Relaxed structures: K2CdGeSe4

In K2CdGeSe4, a fraction x of the Se atoms was replaced by S. Every composition used one cell of 8 atoms with 4 of these sites, and the atoms and the lattice relaxed.

K2CdGeSe4 (I-42m), relaxed in PBEsol (GPAW):
{"group": "I-42m", "cell": {"a": 7.936, "c": 6.773}, "sites": [["Cd", "2a", 0, 0, 0], ["Ge", "2b", 0, 0, 0.5], ["K", "4c", 0, 0.5, 0], ["Se", "8i", 0.1671, 0.1671, 0.7194]]}

K2CdGeSe3S (Cm), relaxed in PBEsol (GPAW):
{"group": "Cm", "cell": {"a": 6.718, "b": 11.082, "c": 6.515, "beta": 120.91}, "sites": [["Cd", "2a", 0.0085, 0, 0.0094], ["Ge", "2a", 0.4985, 0, 0.0022], ["K", "4b", 0.2465, 0.2554, 0.5016], ["S", "2a", 0.4445, 0, 0.3163], ["Se", "2a", 0.1131, 0, 0.6642], ["Se", "4b", 0.2212, 0.3315, 0.0023]]}

K2CdGeSe3S (Cm), relaxed in r2SCAN (VASP):
{"group": "Cm", "cell": {"a": 6.795, "b": 11.278, "c": 6.587, "beta": 120.82}, "sites": [["Cd", "2a", 0.0088, 0, 0.0096], ["Ge", "2a", 0.4984, 0, 0.0021], ["K", "4b", 0.2459, 0.2563, 0.5023], ["S", "2a", 0.4456, 0, 0.3112], ["Se", "2a", 0.1192, 0, 0.6687], ["Se", "4b", 0.2181, 0.3349, 0.0019]]}

K2CdGeSe2S2 (C2), relaxed in PBEsol (GPAW):
{"group": "C2", "cell": {"a": 10.209, "b": 7.806, "c": 6.657, "beta": 130.27}, "sites": [["Cd", "2a", 0, 0.9899, 0], ["Ge", "2b", 0, 0.9979, 0.5], ["K", "2a", 0, 0.4894, 0], ["K", "2b", 0, 0.5078, 0.5], ["S", "4c", 0.1589, 0.8392, 0.4441], ["Se", "4c", 0.1704, 0.1683, 0.8896]]}

K2CdGeSe2S2 (C2), relaxed in r2SCAN (VASP):
{"group": "C2", "cell": {"a": 10.312, "b": 7.926, "c": 6.728, "beta": 130.06}, "sites": [["Cd", "2a", 0, 0.9895, 0], ["Ge", "2b", 0, 0.998, 0.5], ["K", "2a", 0, 0.4868, 0], ["K", "2b", 0, 0.5092, 0.5], ["S", "4c", 0.1566, 0.8425, 0.4449], ["Se", "4c", 0.1677, 0.1657, 0.8832]]}

K2CdGeSeS3 (Cm), relaxed in PBEsol (GPAW):
{"group": "Cm", "cell": {"a": 6.602, "b": 11.0, "c": 6.313, "beta": 121.0}, "sites": [["Cd", "2a", 0.4966, 0.5, 0.9886], ["Ge", "2a", 0.4952, 0, 0.9985], ["K", "4b", 0.2494, 0.2453, 0.4984], ["S", "2a", 0.0527, 0.5, 0.676], ["S", "4b", 0.2835, 0.1604, 0.9986], ["Se", "2a", 0.3898, 0.5, 0.343]]}

K2CdGeSeS3 (Cm), relaxed in r2SCAN (VASP):
{"group": "Cm", "cell": {"a": 6.669, "b": 11.116, "c": 6.4, "beta": 120.71}, "sites": [["Cd", "2a", 0.4966, 0.5, 0.9882], ["Ge", "2a", 0.4952, 0, 0.9986], ["K", "4b", 0.2482, 0.2447, 0.4979], ["S", "2a", 0.053, 0.5, 0.6824], ["S", "4b", 0.2876, 0.1583, 0.9991], ["Se", "2a", 0.3834, 0.5, 0.3368]]}

K2CdGeS4 (I-42m), relaxed in PBEsol (GPAW):
{"group": "I-42m", "cell": {"a": 7.628, "c": 6.541}, "sites": [["Cd", "2a", 0, 0, 0], ["Ge", "2b", 0, 0, 0.5], ["K", "4c", 0, 0.5, 0], ["S", "8i", 0.1627, 0.1627, 0.7153]]}

K2CdGeS4 (I-42m), relaxed in r2SCAN (VASP):
{"group": "I-42m", "cell": {"a": 7.73, "c": 6.604}, "sites": [["Cd", "2a", 0, 0, 0], ["Ge", "2b", 0, 0, 0.5], ["K", "4c", 0, 0.5, 0], ["S", "8i", 0.1602, 0.1602, 0.7117]]}
